Relaxed structures from a DFT study of Cr on S's site in free-standing monolayer 2H-WS2

They can include metastable forms and reference structures, such as a clean host or a free molecule. Learned potentials proposed many of the starting structures, and made any amorphous part.

A slab (CrS71W36, net moment 4 μB), relaxed in HSE06:
108
Lattice="18.9535 0 0 -9.4768 16.4142 0 0 0 19" pbc="T T F"
S -0.002 1.831 7.639
S 3.196 1.817 7.69
S 15.745 1.808 7.677
S -1.589 4.588 7.692
S 1.59 4.561 7.711
S -7.91 15.498 7.721
S -4.721 15.487 7.744
S 4.728 15.487 7.749
S 7.918 15.504 7.727
S 6.329 1.824 7.759
S 9.476 1.823 7.771
S 12.62 1.823 7.756
S 4.746 4.564 7.764
S 7.899 4.563 7.78
S 11.05 4.563 7.776
S 14.202 4.567 7.753
S -3.167 7.297 7.766
S 0.003 7.298 7.757
S 3.167 7.288 7.775
S 6.321 7.298 7.789
S 9.475 7.301 7.791
S 12.63 7.301 7.782
S -4.744 10.031 7.783
S -1.58 10.026 7.775
S 1.585 10.025 7.778
S 4.746 10.028 7.79
S 7.9 10.034 7.794
S 11.052 10.035 7.791
S -6.326 12.765 7.774
S -3.156 12.756 7.771
S 0.003 12.757 7.774
S 3.162 12.756 7.776
S 6.33 12.767 7.779
S 9.477 12.769 7.78
S -1.572 15.494 7.765
S 1.577 15.494 7.766
W 0.021 0.082 9.245
W 1.585 2.673 9.204
W 17.352 2.708 9.176
W 3.157 0.009 9.272
W 12.637 -0.001 9.314
W 15.803 0.014 9.271
W 4.733 2.728 9.305
W 7.896 2.733 9.33
W 11.056 2.734 9.328
W 14.218 2.732 9.295
W -0.001 5.44 9.274
W 3.153 5.448 9.313
W 6.317 5.467 9.337
W 9.476 5.471 9.342
W 12.635 5.47 9.33
W 15.797 5.456 9.301
W -4.737 8.203 9.337
W -1.579 8.194 9.323
W 1.58 8.193 9.328
W 4.737 8.2 9.345
W 11.056 8.21 9.348
W -6.32 10.95 9.343
W -3.158 10.938 9.335
W 0.002 10.934 9.334
W 3.161 10.938 9.34
W 6.322 10.95 9.348
W 9.478 10.953 9.349
W -7.903 13.702 9.324
W -4.739 13.678 9.321
W -1.578 13.674 9.328
W 1.582 13.674 9.33
W 4.744 13.68 9.326
W 7.91 13.704 9.326
W -3.157 16.412 9.314
W 0.002 16.41 9.326
W 7.897 8.21 9.351
S 3.105 1.805 10.833
S 15.853 1.82 10.821
S -1.546 4.468 10.818
S 1.537 4.458 10.826
S -7.916 15.59 10.842
S 7.936 15.6 10.837
S 6.303 1.817 10.875
S 9.478 1.818 10.886
S 12.653 1.822 10.871
S 4.725 4.541 10.877
S 14.227 4.545 10.867
S 7.894 4.552 10.895
S 11.061 4.553 10.892
S -3.149 7.268 10.879
S -0.001 7.251 10.862
S 3.147 7.265 10.887
S 6.314 7.288 10.903
S 9.478 7.293 10.906
S 12.641 7.289 10.897
S -4.736 10.029 10.896
S -1.577 10.016 10.889
S 1.578 10.016 10.892
S 4.738 10.029 10.902
S 7.899 10.039 10.908
S 11.058 10.039 10.905
S -6.323 12.79 10.887
S -3.161 12.768 10.886
S 0.001 12.763 10.888
S 3.165 12.77 10.89
S 6.329 12.793 10.892
S 9.479 12.796 10.894
S -4.754 15.514 10.858
S -1.583 15.501 10.88
S 1.587 15.503 10.881
S 4.761 15.52 10.858
Cr -0.073 2.043 11.361

A slab (CrS71W36, net moment 4 μB), relaxed in HSE06:
108
Lattice="18.9535 0 0 -9.4768 16.4142 0 0 0 19" pbc="T T F"
S 0 1.831 7.638
S 3.202 1.813 7.683
S 15.748 1.81 7.68
S -1.589 4.578 7.698
S 1.589 4.571 7.703
S -7.914 15.501 7.723
S -4.723 15.486 7.745
S 4.726 15.486 7.746
S 7.916 15.503 7.725
S 6.332 1.824 7.757
S 9.477 1.823 7.77
S 12.621 1.823 7.756
S 4.748 4.566 7.759
S 7.901 4.563 7.778
S 11.051 4.563 7.777
S 14.204 4.566 7.756
S -3.167 7.294 7.769
S 0.001 7.297 7.757
S 3.167 7.291 7.771
S 6.322 7.3 7.786
S 9.476 7.301 7.79
S 12.63 7.301 7.784
S -4.745 10.03 7.785
S -1.581 10.025 7.776
S 1.583 10.025 7.777
S 4.745 10.029 7.787
S 7.901 10.035 7.793
S 11.053 10.035 7.792
S -6.328 12.766 7.776
S -3.158 12.756 7.773
S 0.001 12.756 7.774
S 3.16 12.756 7.774
S 6.329 12.767 7.778
S 9.477 12.77 7.781
S -1.573 15.494 7.764
S 1.575 15.494 7.765
W 0.006 0.085 9.246
W 1.594 2.684 9.192
W 17.356 2.694 9.184
W 3.156 0.011 9.271
W 15.8 0.013 9.271
W 4.735 2.729 9.3
W 7.897 2.733 9.328
W 11.057 2.733 9.328
W 14.218 2.73 9.297
W 0 5.439 9.274
W 3.154 5.45 9.308
W 6.318 5.468 9.334
W 9.477 5.471 9.341
W 12.635 5.469 9.332
W 15.798 5.453 9.305
W -4.737 8.202 9.34
W -1.579 8.193 9.325
W 1.58 8.193 9.326
W 4.737 8.201 9.342
W 7.897 8.21 9.35
W 11.056 8.21 9.349
W -3.159 10.938 9.337
W 0.001 10.934 9.334
W 3.16 10.938 9.338
W -6.321 10.95 9.345
W 6.322 10.95 9.346
W 9.477 10.953 9.349
W -7.906 13.703 9.325
W -4.741 13.679 9.323
W -1.579 13.673 9.328
W 1.581 13.674 9.329
W 4.742 13.679 9.324
W 7.908 13.704 9.326
W -3.158 16.412 9.313
W 0.001 16.41 9.325
W 3.159 16.412 9.313
S 3.105 1.81 10.828
S 15.85 1.815 10.825
S -1.543 4.463 10.82
S 1.54 4.46 10.822
S -7.922 15.595 10.839
S 7.928 15.597 10.838
S 6.303 1.819 10.872
S 9.477 1.818 10.885
S 12.652 1.82 10.871
S 4.726 4.542 10.873
S 14.227 4.543 10.87
S 7.894 4.552 10.893
S 11.06 4.552 10.892
S -3.149 7.266 10.882
S 0 7.25 10.862
S 3.148 7.265 10.884
S 6.314 7.288 10.9
S 9.477 7.293 10.905
S 12.64 7.288 10.899
S -4.737 10.029 10.898
S -1.578 10.015 10.89
S 1.578 10.015 10.891
S 4.738 10.029 10.899
S 7.898 10.039 10.907
S 11.057 10.039 10.906
S -6.325 12.792 10.889
S -3.162 12.769 10.887
S 0 12.762 10.887
S 3.163 12.769 10.888
S 6.327 12.793 10.89
S 9.478 12.796 10.894
S -4.756 15.516 10.857
S -1.584 15.502 10.88
S 1.586 15.502 10.88
S 4.758 15.518 10.858
Cr -0.019 2.054 11.362

A slab (CrS71W36, charge -1, net moment 3 μB), relaxed in HSE06:
108
Lattice="18.9535 0 0 -9.4768 16.4142 0 0 0 19" pbc="T T F"
S 0.002 1.825 7.713
S 3.194 1.811 7.753
S 6.328 1.826 7.824
S 9.478 1.826 7.839
S 12.629 1.826 7.824
S 15.762 1.812 7.753
S -1.583 4.597 7.753
S 1.586 4.597 7.753
S 4.746 4.564 7.819
S 7.901 4.561 7.841
S 11.055 4.561 7.841
S 14.21 4.564 7.819
S -3.163 7.303 7.824
S 0.001 7.317 7.808
S 3.166 7.303 7.824
S 6.321 7.298 7.841
S 9.478 7.296 7.847
S 12.635 7.298 7.841
S -4.738 10.031 7.84
S -1.579 10.038 7.832
S 1.582 10.038 7.832
S 4.741 10.032 7.839
S 7.898 10.03 7.841
S 11.058 10.03 7.841
S -6.313 12.76 7.824
S -3.152 12.763 7.832
S 0.002 12.768 7.836
S 3.156 12.763 7.832
S 6.316 12.76 7.824
S 9.478 12.76 7.819
S -7.867 15.48 7.753
S -4.719 15.493 7.808
S -1.572 15.501 7.832
S 1.575 15.501 7.832
S 4.722 15.493 7.808
S 7.871 15.481 7.753
W 0.002 0.005 9.258
W 3.154 0.005 9.33
W 15.802 0.005 9.33
W -1.574 2.735 9.258
W 1.577 2.735 9.258
W 0.002 5.465 9.33
W 6.319 0.001 9.379
W 9.478 0 9.394
W 12.638 0.001 9.38
W 4.728 2.732 9.361
W 7.895 2.735 9.395
W 11.061 2.735 9.395
W 14.228 2.732 9.362
W -3.147 5.465 9.362
W 3.15 5.465 9.361
W 6.316 5.47 9.392
W 9.478 5.471 9.402
W 12.641 5.47 9.392
W -4.734 8.206 9.395
W -1.578 8.208 9.38
W 1.581 8.208 9.38
W 4.737 8.206 9.395
W 7.898 8.209 9.402
W 11.059 8.209 9.402
W -6.316 10.948 9.395
W -3.156 10.944 9.394
W 0.002 10.944 9.392
W 3.159 10.944 9.394
W 6.319 10.948 9.395
W 9.478 10.948 9.392
W -7.897 13.692 9.362
W -4.737 13.68 9.38
W -1.578 13.68 9.392
W 1.581 13.68 9.392
W 4.74 13.68 9.38
W 7.9 13.692 9.362
S 3.082 1.822 10.884
S 6.296 1.824 10.937
S 12.661 1.824 10.938
S 15.875 1.822 10.884
S -1.536 4.494 10.884
S 1.539 4.494 10.884
S 4.719 4.548 10.928
S 14.238 4.548 10.929
S -3.144 7.276 10.938
S 0.002 7.27 10.918
S 3.148 7.276 10.937
S -1.576 10.025 10.948
S 1.58 10.025 10.947
S -6.327 12.789 10.938
S -3.163 12.772 10.948
S 3.166 12.772 10.948
S 6.33 12.789 10.938
S 9.478 12.792 10.929
S -4.759 15.516 10.918
S -1.585 15.506 10.947
S 1.588 15.506 10.947
S 4.763 15.517 10.918
S -7.933 15.573 10.884
S 7.936 15.573 10.884
S 9.478 1.823 10.952
S 7.892 4.557 10.954
S 11.065 4.557 10.954
S 6.313 7.292 10.954
S 9.478 7.296 10.959
S 12.644 7.292 10.954
S -4.736 10.033 10.952
S 4.739 10.033 10.952
S 7.899 10.04 10.954
S 11.057 10.04 10.954
S 0.002 12.768 10.95
Cr 0.002 1.825 11.287

A slab (CrS71W36, charge +1, net moment 5 μB), relaxed in rev-vdW-DF2:
108
Lattice="19.0394 0 0 -9.5197 16.4886 0 0 0 19" pbc="T T F"
S 0 1.833 7.587
S 3.184 1.845 7.669
S 6.348 1.84 7.737
S 12.691 1.841 7.737
S 15.857 1.846 7.669
S -1.603 4.583 7.67
S 1.602 4.583 7.669
S 4.767 4.584 7.736
S 14.272 4.585 7.735
S -3.181 7.326 7.737
S 0 7.336 7.72
S 3.181 7.326 7.737
S -1.59 10.077 7.74
S 1.59 10.077 7.74
S -6.353 12.819 7.737
S -3.175 12.821 7.74
S 0 12.825 7.742
S 3.175 12.822 7.74
S 6.353 12.819 7.737
S 9.52 12.816 7.735
S -7.939 15.557 7.668
S -4.753 15.569 7.72
S -1.584 15.576 7.74
S 1.585 15.576 7.74
S 4.754 15.569 7.72
S 7.939 15.558 7.669
S 9.52 1.838 7.75
S 7.935 4.583 7.754
S 11.104 4.584 7.754
S 6.35 7.329 7.754
S 9.519 7.328 7.76
S 12.689 7.329 7.754
S -4.765 10.074 7.75
S 4.765 10.073 7.75
S 7.934 10.073 7.754
S 11.104 10.073 7.754
W 0.001 0.051 9.19
W -1.542 2.723 9.192
W 1.543 2.723 9.191
W 3.145 0.016 9.256
W 6.339 0.005 9.307
W 9.52 0.002 9.319
W 12.701 0.005 9.307
W 15.895 0.017 9.256
W 4.741 2.748 9.3
W 7.927 2.749 9.325
W 11.112 2.749 9.325
W 14.299 2.749 9.299
W -3.164 5.48 9.299
W -0.001 5.464 9.257
W 3.163 5.48 9.299
W 6.344 5.495 9.326
W 9.519 5.496 9.334
W 12.695 5.495 9.326
W -4.758 8.239 9.325
W -1.588 8.236 9.307
W 1.587 8.236 9.307
W 4.758 8.239 9.326
W 7.932 8.245 9.334
W 11.106 8.245 9.334
W -6.351 10.997 9.325
W -3.175 10.992 9.319
W 0 10.989 9.315
W 3.175 10.992 9.319
W 6.35 10.997 9.325
W 9.519 10.995 9.326
W -4.768 13.744 9.307
W -1.59 13.743 9.315
W 1.59 13.743 9.315
W 4.768 13.745 9.307
W -7.943 13.757 9.299
W 7.943 13.758 9.299
S 3.082 1.826 10.832
S 15.957 1.827 10.832
S -1.537 4.505 10.832
S 1.536 4.504 10.831
S -7.974 15.654 10.831
S 7.975 15.655 10.831
S 6.321 1.831 10.886
S 9.52 1.831 10.898
S 12.718 1.831 10.886
S 4.742 4.57 10.885
S 7.927 4.577 10.905
S 11.112 4.577 10.905
S 14.297 4.57 10.885
S -3.16 7.307 10.886
S 0 7.29 10.861
S 3.159 7.307 10.886
S 6.34 7.325 10.906
S 9.519 7.328 10.911
S 12.698 7.325 10.905
S -4.759 10.077 10.898
S -1.585 10.067 10.888
S 1.585 10.067 10.889
S 4.759 10.077 10.898
S 7.933 10.083 10.905
S 11.106 10.083 10.905
S -6.358 12.847 10.886
S -3.181 12.831 10.888
S 0 12.825 10.889
S 3.182 12.832 10.888
S 6.359 12.847 10.886
S 9.52 12.845 10.885
S -4.794 15.592 10.861
S -1.596 15.576 10.888
S 1.597 15.576 10.888
S 4.794 15.593 10.861
Cr 0.009 1.826 11.413

A slab (CrS71W36, net moment 4 μB), relaxed in rev-vdW-DF2:
108
Lattice="19.0394 0 0 -9.5197 16.4886 0 0 0 19" pbc="T T F"
S 0.004 1.836 7.678
S 3.226 1.813 7.715
S 15.846 1.834 7.749
S 1.595 4.631 7.718
S 6.362 1.835 7.805
S 9.524 1.835 7.824
S 12.688 1.836 7.814
S -1.596 4.57 7.764
S 4.775 4.59 7.794
S 7.943 4.585 7.825
S 11.11 4.584 7.833
S 14.278 4.583 7.819
S -3.179 7.321 7.825
S -0.006 7.34 7.8
S 3.182 7.339 7.807
S 6.354 7.336 7.826
S 9.525 7.333 7.839
S 12.694 7.33 7.84
S -4.765 10.073 7.84
S -1.594 10.075 7.827
S 1.585 10.078 7.819
S 4.764 10.079 7.826
S 7.938 10.079 7.834
S 11.107 10.078 7.84
S -6.356 12.825 7.825
S -3.177 12.817 7.826
S -0.005 12.821 7.823
S 3.168 12.819 7.817
S 6.349 12.821 7.816
S 9.521 12.825 7.821
S -7.949 15.573 7.766
S -4.75 15.56 7.798
S -1.584 15.569 7.817
S 1.579 15.57 7.816
S 4.741 15.562 7.793
S 7.93 15.559 7.754
W 1.607 2.753 9.218
W 3.159 0.018 9.33
W 15.873 0.006 9.337
W 18.997 0.066 9.295
W 17.477 2.679 9.288
W 0.006 5.472 9.332
W 6.342 0.003 9.381
W 9.518 0 9.396
W 12.693 0 9.383
W 4.753 2.749 9.356
W 7.933 2.749 9.396
W 11.111 2.747 9.401
W 14.295 2.741 9.377
W -3.159 5.473 9.383
W 3.17 5.488 9.357
W 6.347 5.497 9.392
W 9.523 5.497 9.409
W 12.699 5.492 9.408
W -4.755 8.237 9.413
W -1.587 8.235 9.393
W 1.586 8.237 9.383
W 4.759 8.243 9.397
W 7.935 8.248 9.41
W 11.109 8.247 9.417
W -6.35 11.001 9.413
W -3.175 10.991 9.407
W -0.002 10.988 9.399
W 3.172 10.991 9.397
W 6.348 10.999 9.403
W 9.519 11.002 9.409
W -4.767 13.745 9.392
W -1.591 13.74 9.398
W 1.585 13.739 9.394
W 4.76 13.741 9.384
W -7.945 13.767 9.384
W 7.935 13.76 9.38
S 3.091 1.838 10.892
S 15.936 1.81 10.92
S -1.528 4.479 10.91
S 1.551 4.498 10.893
S 4.744 4.571 10.943
S 0.004 7.288 10.941
S -4.79 15.595 10.939
S 4.778 15.584 10.941
S 7.949 15.649 10.921
S -7.986 15.675 10.91
S 6.323 1.835 10.953
S 9.519 1.83 10.973
S 12.713 1.827 10.963
S 7.927 4.578 10.975
S 11.112 4.574 10.982
S 14.301 4.563 10.966
S -3.156 7.299 10.972
S 3.164 7.304 10.955
S 6.341 7.324 10.975
S 9.519 7.329 10.988
S 12.699 7.322 10.988
S -4.76 10.077 10.985
S -1.584 10.065 10.975
S 1.585 10.064 10.968
S 4.757 10.077 10.974
S 7.931 10.086 10.983
S 11.104 10.086 10.989
S -3.181 12.832 10.974
S -0.001 12.824 10.971
S 3.176 12.828 10.966
S 6.352 12.847 10.964
S -6.362 12.854 10.972
S 9.516 12.854 10.967
S -1.597 15.577 10.967
S 1.591 15.574 10.966
Cr 0.217 1.996 11.322

A slab (CrS71W36, charge -1, net moment 3 μB), relaxed in rev-vdW-DF2:
108
Lattice="19.0394 0 0 -9.5197 16.4886 0 0 0 19" pbc="T T F"
S 0 1.832 7.751
S 3.205 1.819 7.8
S 15.835 1.819 7.8
S -1.591 4.614 7.8
S 1.591 4.614 7.801
S -7.906 15.552 7.801
S 7.906 15.552 7.8
S 6.354 1.833 7.874
S 9.52 1.833 7.89
S 12.685 1.833 7.874
S 4.764 4.583 7.868
S 7.935 4.58 7.892
S 11.105 4.58 7.892
S 14.275 4.583 7.868
S -3.178 7.335 7.874
S 3.178 7.334 7.874
S 6.348 7.33 7.892
S 9.52 7.328 7.898
S 12.692 7.33 7.892
S 0 7.352 7.855
S -4.761 10.076 7.89
S -1.588 10.083 7.882
S 1.588 10.083 7.882
S 4.761 10.076 7.89
S 7.933 10.075 7.892
S 11.107 10.075 7.892
S -6.344 12.817 7.874
S -3.168 12.82 7.882
S 0 12.824 7.886
S 3.168 12.82 7.882
S 6.343 12.817 7.874
S 9.52 12.82 7.868
S -4.74 15.561 7.855
S -1.58 15.57 7.882
S 1.58 15.57 7.882
S 4.74 15.561 7.855
W -0.001 0.016 9.327
W -1.572 2.741 9.327
W 1.574 2.739 9.326
W 3.169 0.003 9.392
W 6.346 -0.001 9.446
W 12.694 -0.001 9.446
W 15.872 0.002 9.392
W 4.745 2.742 9.427
W 14.295 2.741 9.427
W -3.16 5.487 9.427
W -0.001 5.49 9.393
W 3.16 5.487 9.427
W -1.586 8.244 9.446
W 1.586 8.244 9.446
W -4.759 13.741 9.446
W 4.76 13.741 9.446
W -7.935 13.757 9.427
W 7.935 13.757 9.427
W 9.52 -0.002 9.462
W 7.929 2.745 9.463
W 11.111 2.745 9.463
W 6.341 5.493 9.459
W 9.52 5.494 9.47
W 12.699 5.493 9.46
W -4.755 8.242 9.463
W 4.755 8.242 9.463
W 7.931 8.245 9.47
W 11.108 8.245 9.47
W -6.346 10.998 9.463
W -3.172 10.993 9.462
W 0 10.992 9.46
W 3.172 10.993 9.462
W 6.346 10.997 9.463
W 9.52 10.999 9.46
W -1.587 13.741 9.46
W 1.587 13.741 9.459
S 3.085 1.827 10.965
S 6.32 1.83 11.021
S 9.52 1.83 11.037
S 12.72 1.83 11.021
S 15.955 1.826 10.965
S -1.538 4.506 10.965
S 1.537 4.506 10.965
S 4.735 4.566 11.012
S 7.925 4.576 11.039
S 11.115 4.576 11.039
S 14.305 4.566 11.012
S -3.158 7.306 11.022
S 0 7.301 11.001
S 3.158 7.306 11.022
S 6.339 7.323 11.039
S 9.52 7.328 11.045
S 12.701 7.323 11.039
S -4.758 10.077 11.037
S -1.585 10.069 11.032
S 1.585 10.069 11.032
S 4.758 10.077 11.037
S 7.934 10.086 11.039
S 11.106 10.086 11.039
S -6.358 12.849 11.022
S -3.179 12.83 11.032
S 0 12.825 11.035
S 3.179 12.83 11.032
S 6.358 12.848 11.021
S 9.52 12.854 11.012
S -4.784 15.586 11.001
S -1.594 15.575 11.032
S 1.594 15.575 11.032
S 4.784 15.586 11.001
S -7.973 15.653 10.965
S 7.972 15.652 10.965
Cr 0.001 1.833 11.249
